Relaxed structures: R-3c GaF3(01-12) on R-3m CdCN2(01-12)

3 cells of GaF3(01-12) on 4 of CdCN2(01-12), with [01-1-1] along [01-1-1]; the film is strained by +1.3% and −2.5% in the plane and +0.3% along its normal. The learned potential PET-MAD placed the film on the substrate, for up to three pairs of terminations. DFT then relaxed up to 6 Å on each side of the interface, with the rest of the substrate held and the rest of the film rigid, and the same atoms of each slab alone.

The interface (28 C, 28 Cd, 108 F, 36 Ga and 56 N atoms), relaxed in r2SCAN+rVV10:
256
Lattice="0 5.2726 0 -14.1315 0 0 0 0 53.76" pbc="T T F"
N -12.362 1.879 6.836
N -8.829 1.879 6.836
N -5.296 1.879 6.836
N -1.763 1.879 6.836
C -12.362 0.704 7.148
C -8.829 0.704 7.148
C -5.296 0.704 7.148
C -1.764 0.704 7.148
Cd -14.128 3.27 7.234
Cd -10.595 3.27 7.234
Cd -7.062 3.27 7.234
Cd -3.53 3.27 7.234
N -12.363 4.783 7.485
N -8.83 4.783 7.485
N -5.297 4.783 7.485
N -1.764 4.783 7.485
N -10.6 3.132 9.587
N -7.067 3.132 9.587
N -3.534 3.132 9.587
N -0.001 3.132 9.587
Cd -12.366 4.621 9.924
Cd -8.833 4.621 9.924
Cd -5.3 4.621 9.924
Cd -1.767 4.621 9.924
C -10.599 1.978 9.995
C -7.066 1.978 9.995
C -3.533 1.978 9.995
C 0 1.978 9.995
N -10.598 0.822 10.402
N -7.065 0.822 10.402
N -3.532 0.822 10.402
N 0.001 0.822 10.402
N -12.365 4.309 12.284
N -8.832 4.309 12.284
N -5.299 4.309 12.284
N -1.766 4.309 12.284
Cd -10.599 0.538 12.76
Cd -7.066 0.538 12.76
Cd -3.533 0.538 12.76
Cd 0 0.538 12.76
C -12.365 3.175 12.76
C -8.832 3.175 12.76
C -5.299 3.175 12.76
C -1.766 3.175 12.76
N -12.365 2.04 13.236
N -8.832 2.04 13.236
N -5.299 2.04 13.236
N -1.766 2.04 13.236
N -10.599 0.22 15.106
N -7.066 0.22 15.106
N -3.533 0.22 15.106
N 0 0.22 15.106
Cd -12.365 1.722 15.582
Cd -8.832 1.722 15.582
Cd -5.299 1.722 15.582
Cd -1.766 1.722 15.582
C -10.599 4.358 15.582
C -7.066 4.358 15.582
C -3.533 4.358 15.582
C 0 4.358 15.582
N -10.599 3.224 16.057
N -7.066 3.224 16.057
N -3.533 3.224 16.057
N 0 3.224 16.057
N -12.365 1.403 17.927
N -8.832 1.403 17.927
N -5.299 1.403 17.927
N -1.766 1.403 17.927
C -12.365 0.269 18.403
C -8.832 0.269 18.403
C -5.299 0.269 18.403
C -1.766 0.269 18.403
Cd -10.599 2.905 18.403
Cd -7.066 2.905 18.403
Cd -3.533 2.905 18.403
Cd 0 2.905 18.403
N -12.365 4.407 18.879
N -8.832 4.407 18.879
N -5.299 4.407 18.879
N -1.766 4.407 18.879
N -3.439 2.539 20.676
N -7.041 2.608 20.671
N -10.618 2.625 20.764
N -14.076 2.591 20.865
C -6.995 1.454 21.087
Cd -5.205 4.072 21.141
C -3.372 1.428 21.19
C -10.653 1.489 21.218
Cd -8.751 4.122 21.173
Cd -1.727 4.031 21.298
Cd -12.355 4.113 21.292
N -6.943 0.305 21.499
C -14.068 1.52 21.465
N -10.676 0.347 21.68
N -3.313 0.317 21.708
N -14.056 0.431 22.047
N -5.15 3.712 23.331
N -8.626 3.899 23.433
N -2.059 3.414 23.566
C -5.146 2.566 23.786
C -8.587 2.717 23.796
N -12.314 3.726 23.774
Cd -6.856 0.014 23.889
Cd -10.305 0.223 23.924
Cd -3.484 5.213 24.051
N -8.545 1.56 24.158
Cd -13.812 0.342 24.3
N -5.144 1.444 24.261
C -1.948 2.518 24.358
C -12.113 2.73 24.422
N -11.925 1.642 25.048
N -1.817 1.53 25.138
F -10.273 4.193 25.668
F -0.716 4.305 25.669
F -5.79 4.332 25.79
F -3.404 5.199 26.69
F -8.037 0.025 26.783
F -8.522 2.638 26.785
F -3.976 2.599 26.751
F -12.748 5.116 26.835
F -13.518 2.519 26.949
Ga -11.928 1.546 27.107
Ga -2.416 1.557 27.052
Ga -9.561 4.183 27.313
Ga -4.872 4.167 27.326
Ga -0.176 4.167 27.407
Ga -7.243 1.538 27.516
F -10.382 0.587 27.642
F -0.999 0.541 27.793
F -5.7 0.586 27.84
F -11.017 3.069 27.772
F -1.709 3.158 27.802
F -6.328 3.082 27.945
F -12.499 1.331 29.001
F -3.103 1.336 28.965
F -8.894 4.01 29.044
F -13.595 4.008 29.108
F -4.188 4.024 29.057
F -7.998 1.342 29.161
F -10.399 2.201 30.35
F -5.71 2.197 30.346
F -0.986 2.204 30.334
F -11.053 4.842 30.322
F -1.651 4.822 30.329
F -6.352 4.853 30.33
Ga -11.93 1.188 30.785
Ga -2.506 1.182 30.752
Ga -9.572 3.817 30.828
Ga -4.843 3.824 30.82
Ga -0.147 3.82 30.844
Ga -7.203 1.183 30.866
F -13.422 0.163 31.302
F -8.712 0.163 31.302
F -4.001 0.163 31.302
F -12.771 2.801 31.302
F -8.061 2.801 31.302
F -3.35 2.801 31.302
F -11.273 0.995 32.587
F -6.563 0.995 32.587
F -1.852 0.995 32.587
F -10.201 3.634 32.585
F -5.49 3.634 32.585
F -0.78 3.634 32.585
F -13.421 1.83 33.865
F -8.711 1.83 33.865
F -4 1.83 33.865
F -12.768 4.469 33.868
F -8.057 4.469 33.868
F -3.347 4.469 33.868
Ga -11.918 0.816 34.357
Ga -7.208 0.816 34.357
Ga -2.497 0.816 34.357
Ga -9.561 3.45 34.357
Ga -4.851 3.45 34.357
Ga -0.14 3.45 34.357
F -11.067 2.433 34.845
F -6.356 2.433 34.845
F -1.646 2.433 34.845
F -10.416 5.07 34.845
F -5.706 5.07 34.845
F -0.995 5.07 34.845
F -12.556 0.63 36.128
F -7.846 0.63 36.128
F -3.135 0.63 36.128
F -13.628 3.264 36.13
F -8.918 3.264 36.13
F -4.207 3.264 36.13
F -10.412 1.466 37.411
F -5.702 1.466 37.411
F -0.991 1.466 37.411
F -11.066 4.1 37.408
F -6.356 4.1 37.408
F -1.645 4.1 37.408
Ga -11.916 0.447 37.9
Ga -7.206 0.447 37.9
Ga -2.495 0.447 37.9
Ga -9.563 3.085 37.9
Ga -4.853 3.085 37.9
Ga -0.142 3.085 37.9
F -12.771 2.067 38.388
F -8.061 2.067 38.388
F -3.35 2.067 38.388
F -13.422 4.702 38.388
F -8.712 4.702 38.388
F -4.001 4.702 38.388
F -11.273 0.261 39.673
F -6.563 0.261 39.673
F -1.852 0.261 39.673
F -10.201 2.9 39.671
F -5.49 2.9 39.671
F -0.78 2.9 39.671
F -13.421 1.096 40.951
F -8.711 1.096 40.951
F -4 1.096 40.951
F -12.768 3.735 40.954
F -8.057 3.735 40.954
F -3.347 3.735 40.954
Ga -9.567 2.715 41.402
Ga -4.857 2.715 41.402
Ga -0.146 2.715 41.402
Ga -11.929 0.072 41.481
Ga -7.218 0.072 41.481
Ga -2.508 0.072 41.481
F -11.056 1.69 41.927
F -6.345 1.69 41.927
F -1.635 1.69 41.927
F -10.415 4.322 41.937
F -5.704 4.322 41.937
F -0.994 4.322 41.937
F -13.534 2.55 43.12
F -8.823 2.55 43.12
F -4.113 2.55 43.12
F -12.543 5.172 43.285
F -7.832 5.172 43.285
F -3.122 5.172 43.285
F -10.498 0.853 44.492
F -5.787 0.853 44.492
F -1.077 0.853 44.492
F -11.099 3.351 44.524
F -6.389 3.351 44.524
F -1.678 3.351 44.524
Ga -9.544 2.4 44.805
Ga -4.833 2.4 44.805
Ga -0.123 2.4 44.805
Ga -11.947 5.013 45.139
Ga -7.236 5.013 45.139
Ga -2.526 5.013 45.139
F -13.497 3.927 45.491
F -8.786 3.927 45.491
F -4.076 3.927 45.491
F -12.947 1.354 45.558
F -8.236 1.354 45.558
F -3.526 1.354 45.558
F -11.261 4.885 46.738
F -6.551 4.885 46.738
F -1.84 4.885 46.738

The strained slab of R-3c GaF3(01-12) alone (108 F and 36 Ga atoms), relaxed in r2SCAN+rVV10:
144
Lattice="0 5.2726 0 -14.1315 0 0 0 0 34.56" pbc="T T F"
F -9.861 4.302 6.672
F -5.149 4.305 6.67
F -0.44 4.304 6.671
F -8.171 2.569 7.849
F -12.883 2.567 7.852
F -3.46 2.569 7.851
F -12.334 5.269 7.915
F -7.621 5.268 7.916
F -2.912 5.268 7.915
Ga -13.88 4.182 8.269
Ga -9.169 4.182 8.269
Ga -4.459 4.182 8.269
Ga -11.575 1.522 8.606
Ga -6.864 1.522 8.605
Ga -2.154 1.522 8.605
F -10.022 0.567 8.884
F -5.311 0.567 8.884
F -0.6 0.567 8.883
F -10.619 3.068 8.916
F -5.908 3.066 8.918
F -1.198 3.066 8.917
F -13.285 4.018 10.123
F -8.574 4.021 10.124
F -3.864 4.021 10.123
F -12.298 1.37 10.289
F -7.585 1.369 10.289
F -2.875 1.368 10.289
F -10.064 2.231 11.482
F -5.354 2.231 11.481
F -0.643 2.23 11.481
F -10.703 4.872 11.472
F -5.992 4.873 11.471
F -1.282 4.872 11.471
Ga -13.901 3.848 11.926
Ga -9.19 3.848 11.926
Ga -4.48 3.848 11.926
Ga -11.55 1.206 12.008
Ga -6.839 1.206 12.008
Ga -2.129 1.206 12.008
F -13.061 0.186 12.453
F -8.351 0.186 12.453
F -3.64 0.186 12.453
F -12.411 2.824 12.453
F -7.7 2.824 12.453
F -2.99 2.824 12.453
F -10.912 1.017 13.739
F -6.202 1.017 13.739
F -1.491 1.017 13.739
F -9.84 3.656 13.736
F -5.129 3.656 13.736
F -0.419 3.656 13.736
F -13.06 1.853 15.016
F -8.35 1.853 15.016
F -3.639 1.853 15.016
F -12.407 4.492 15.019
F -7.696 4.492 15.019
F -2.986 4.492 15.019
Ga -11.557 0.838 15.508
Ga -6.847 0.838 15.508
Ga -2.136 0.838 15.508
Ga -13.911 3.473 15.508
Ga -9.2 3.473 15.508
Ga -4.49 3.473 15.508
F -10.706 2.455 15.996
F -5.995 2.455 15.996
F -1.285 2.455 15.996
F -10.055 5.093 15.996
F -5.345 5.093 15.996
F -0.634 5.093 15.996
F -12.195 0.653 17.279
F -7.485 0.653 17.279
F -2.774 0.653 17.279
F -13.267 3.287 17.282
F -8.557 3.287 17.282
F -3.846 3.287 17.282
F -10.052 1.489 18.562
F -5.341 1.489 18.562
F -0.631 1.489 18.562
F -10.705 4.122 18.559
F -5.995 4.122 18.559
F -1.284 4.122 18.559
Ga -11.556 0.47 19.052
Ga -6.845 0.47 19.052
Ga -2.135 0.47 19.052
Ga -13.913 3.108 19.051
Ga -9.202 3.108 19.051
Ga -4.492 3.108 19.051
F -12.411 2.09 19.539
F -7.7 2.09 19.539
F -2.99 2.09 19.539
F -13.061 4.725 19.539
F -8.351 4.725 19.539
F -3.64 4.725 19.539
F -10.912 0.283 20.825
F -6.202 0.283 20.825
F -1.491 0.283 20.825
F -9.84 2.922 20.822
F -5.129 2.922 20.822
F -0.419 2.922 20.822
F -13.06 1.119 22.102
F -8.35 1.119 22.102
F -3.639 1.119 22.102
F -12.407 3.758 22.105
F -7.696 3.758 22.105
F -2.986 3.758 22.105
Ga -11.568 0.095 22.633
Ga -6.857 0.095 22.633
Ga -2.147 0.095 22.633
Ga -13.917 2.738 22.553
Ga -9.207 2.738 22.553
Ga -4.496 2.738 22.553
F -10.695 1.712 23.078
F -5.984 1.712 23.078
F -1.274 1.712 23.078
F -10.054 4.345 23.088
F -5.343 4.345 23.088
F -0.633 4.345 23.088
F -13.173 2.573 24.271
F -8.462 2.573 24.271
F -3.752 2.573 24.271
F -12.182 5.195 24.436
F -7.471 5.195 24.436
F -2.761 5.195 24.436
F -10.137 0.876 25.643
F -5.426 0.876 25.643
F -0.716 0.876 25.643
F -10.738 3.374 25.676
F -6.028 3.374 25.676
F -1.317 3.374 25.676
Ga -13.893 2.423 25.956
Ga -9.183 2.423 25.956
Ga -4.472 2.423 25.956
Ga -11.586 5.036 26.29
Ga -6.875 5.036 26.29
Ga -2.165 5.036 26.29
F -13.136 3.95 26.642
F -8.425 3.95 26.642
F -3.715 3.95 26.642
F -12.586 1.376 26.709
F -7.875 1.376 26.709
F -3.165 1.376 26.709
F -10.9 4.907 27.889
F -6.19 4.907 27.889
F -1.479 4.907 27.889
